Relaxed structures from a DFT study of pyridine adsorbed on a free sheet of graphene

They can include metastable forms and reference structures, such as a clean host or a free molecule. Learned potentials proposed many of the starting structures, and made any amorphous part.

A slab (C55H5N), relaxed in r2SCAN+rVV10 with the first atom held:
61
Lattice="12.2736 0 0 -6.1368 10.6293 0 0 0 21" pbc="T T F"
C 0 0 5.001
C 2.454 0 4.975
C 4.909 0 4.989
C 7.364 -0.001 5.015
C 9.819 -0.001 5.021
C 0 1.417 4.997
C 2.455 1.417 4.972
C 4.909 1.417 4.986
C 7.364 1.417 5.015
C 9.819 1.417 5.021
C -1.227 2.125 5.014
C 1.228 2.125 4.984
C 3.681 2.125 4.978
C 6.136 2.125 5.005
C 8.591 2.125 5.022
C -1.227 3.542 5.02
C 1.228 3.542 5
C 3.681 3.542 4.995
C 6.136 3.542 5.014
C 8.591 3.542 5.025
C -2.455 4.251 5.026
C 0.001 4.251 5.016
C 2.455 4.25 5.004
C 4.908 4.25 5.011
C 7.364 4.251 5.024
C -2.455 5.668 5.026
C 0 5.668 5.022
C 2.455 5.667 5.018
C 4.909 5.668 5.021
C 7.364 5.668 5.025
C -3.682 6.377 5.024
C -1.227 6.377 5.024
C 1.227 6.376 5.022
C 3.681 6.376 5.022
C 6.136 6.377 5.024
C -3.682 7.794 5.014
C -1.228 7.794 5.016
C 1.227 7.794 5.023
C 3.682 7.794 5.025
C 6.137 7.794 5.02
C -4.91 8.503 5.009
C -2.455 8.503 5.005
C 0 8.503 5.016
C 2.454 8.502 5.024
C 4.909 8.503 5.021
C -4.909 9.921 4.992
C -2.455 9.92 4.984
C -0.001 9.92 5.007
C 2.455 9.92 5.022
C 4.909 9.92 5.017
H 4.629 2.39 8.218
N 2.581 2.596 8.24
C 3.678 0.46 8.309
C 1.295 0.569 8.332
C 3.687 1.849 8.256
C 1.413 1.953 8.278
H 0.524 2.579 8.258
C -3.683 10.435 8.346
H -1.526 10.537 8.312
H 0.316 0.105 8.353
H -3.732 9.353 8.377

A slab (C55H5N), relaxed in r2SCAN+rVV10 with the first atom held:
61
Lattice="12.2736 0 0 -6.1368 10.6293 0 0 0 21" pbc="T T F"
C 0 0 5.001
C 2.454 0 4.992
C 4.909 0 5.015
C 7.364 0 5.028
C 9.82 -0.001 5.023
C 0.001 1.416 4.988
C 2.454 1.417 4.978
C 4.909 1.417 5.008
C 7.364 1.417 5.027
C 9.82 1.417 5.019
C -1.226 2.125 5.004
C 1.227 2.125 4.977
C 3.681 2.125 4.989
C 6.137 2.125 5.02
C 8.592 2.125 5.026
C -1.226 3.542 5.01
C 1.228 3.542 4.984
C 3.682 3.542 4.997
C 6.137 3.543 5.022
C 8.592 3.543 5.027
C -2.454 4.251 5.024
C 0.001 4.251 5.001
C 2.454 4.251 4.995
C 4.909 4.251 5.016
C 7.364 4.251 5.028
C -2.455 5.669 5.027
C 0 5.668 5.017
C 2.455 5.668 5.014
C 4.91 5.669 5.023
C 7.364 5.669 5.029
C -3.682 6.377 5.029
C -1.227 6.377 5.025
C 1.228 6.377 5.021
C 3.682 6.377 5.023
C 6.137 6.378 5.028
C -3.682 7.795 5.024
C -1.227 7.794 5.027
C 1.228 7.794 5.028
C 3.683 7.795 5.028
C 6.137 7.795 5.025
C -4.91 8.504 5.019
C -2.455 8.503 5.022
C 0 8.503 5.028
C 2.455 8.503 5.029
C 4.91 8.504 5.025
C -4.91 9.921 5.002
C -2.455 9.921 5.01
C 0 9.92 5.026
C 2.455 9.92 5.029
C 4.91 9.921 5.018
C 2.054 0.836 8.293
N 0.721 0.85 8.276
H 3.918 1.907 8.341
H -0.962 2.035 8.29
C 0.125 2.044 8.308
C 2.837 1.984 8.338
H -3.616 10.484 8.265
C 0.815 3.249 8.354
C 2.203 3.218 8.367
H 2.778 4.136 8.393
H 0.274 4.188 8.371

A slab (C55H5N), relaxed in r2SCAN+rVV10 with the first atom held:
61
Lattice="12.2736 0 0 -6.1368 10.6293 0 0 0 21" pbc="T T F"
C 0 0 5.001
C 7.364 0 4.944
C 0.001 9.921 4.949
C 2.455 0 4.998
C 4.91 0 4.966
C 9.818 0 4.968
C 0 1.417 5
C 2.455 1.417 4.999
C 4.911 1.417 4.974
C 7.365 1.417 4.955
C 9.818 1.417 4.976
C -1.228 2.126 4.993
C 1.228 2.126 5.003
C 3.683 2.125 4.992
C 6.138 2.125 4.97
C 8.591 2.125 4.97
C -1.227 3.543 4.997
C 1.228 3.543 5.001
C 3.683 3.542 4.997
C 6.138 3.542 4.988
C 8.591 3.542 4.988
C -2.455 4.251 4.996
C 0 4.251 5
C 2.455 4.251 4.999
C 4.91 4.251 4.996
C 7.364 4.251 4.993
C -2.455 5.668 4.999
C 0 5.669 4.994
C 2.455 5.669 4.994
C 4.91 5.668 5
C 7.364 5.668 5.002
C -3.682 6.377 5.002
C -1.227 6.377 4.993
C 1.228 6.378 4.986
C 3.682 6.377 4.994
C 6.137 6.377 5.002
C -3.682 7.794 5.002
C -1.227 7.795 4.983
C 1.228 7.795 4.968
C 3.682 7.795 4.984
C 6.137 7.794 5.003
C -4.909 8.503 5.004
C -2.454 8.503 4.991
C 0 8.504 4.962
C 2.455 8.504 4.963
C 4.91 8.503 4.993
C -4.909 9.92 5.004
C -2.454 9.92 4.986
C 2.455 9.921 4.95
C 4.909 9.921 4.989
H 9.471 1.136 8.242
H 5.364 1.272 8.238
N 7.422 1.316 8.241
C 8.536 0.583 8.262
C 6.261 0.658 8.259
H 1.157 8.07 8.337
C 1.192 9.153 8.316
H 3.347 9.282 8.305
H -0.95 9.425 8.3
C 2.408 9.822 8.299
C 0.024 9.901 8.296

A slab (C55H5N), relaxed in r2SCAN+rVV10 with the first atom held:
61
Lattice="12.2736 0 0 -6.1368 10.6293 0 0 0 21" pbc="T T F"
C 0 0 5.001
C -2.454 4.252 4.95
C 2.455 0 5.007
C 4.909 0 5.005
C 7.364 0 5
C 9.819 0 4.995
C -0.001 1.417 4.985
C 2.454 1.417 5.004
C 4.909 1.417 5.005
C 7.364 1.417 4.993
C 9.819 1.417 4.975
C -1.228 2.126 4.965
C 1.227 2.127 4.99
C 3.682 2.126 5.005
C 6.137 2.126 4.999
C 8.592 2.126 4.976
C -1.227 3.543 4.951
C 1.226 3.544 4.981
C 3.681 3.543 5.004
C 6.137 3.543 4.998
C 8.592 3.543 4.965
C 0 4.252 4.961
C 2.454 4.252 4.996
C 4.909 4.252 5.005
C 7.365 4.251 4.985
C -2.454 5.668 4.96
C 0 5.668 4.969
C 2.454 5.669 4.998
C 4.909 5.669 5.006
C 7.364 5.669 4.992
C -3.681 6.377 4.982
C -1.227 6.377 4.969
C 1.227 6.377 4.989
C 3.681 6.377 5.006
C 6.137 6.377 5.004
C -3.682 7.794 4.996
C -1.227 7.794 4.988
C 1.227 7.794 4.997
C 3.682 7.794 5.007
C 6.137 7.794 5.008
C -4.91 8.503 5.006
C -2.455 8.503 4.997
C 0 8.503 4.997
C 2.454 8.503 5.004
C 4.909 8.503 5.009
C -4.909 9.92 5.007
C -2.455 9.92 5.005
C 0 9.92 5.002
C 2.455 9.92 5.001
C 4.909 9.92 5.003
N -0.263 4.481 8.247
H -1.359 6.222 8.221
H 10.791 1.343 8.336
C 10.77 2.426 8.318
H 0.639 2.632 8.27
H 8.622 2.597 8.345
C -0.317 3.149 8.28
C 9.569 3.124 8.323
C 9.61 4.511 8.291
C -1.424 5.138 8.253
H 8.7 5.1 8.284
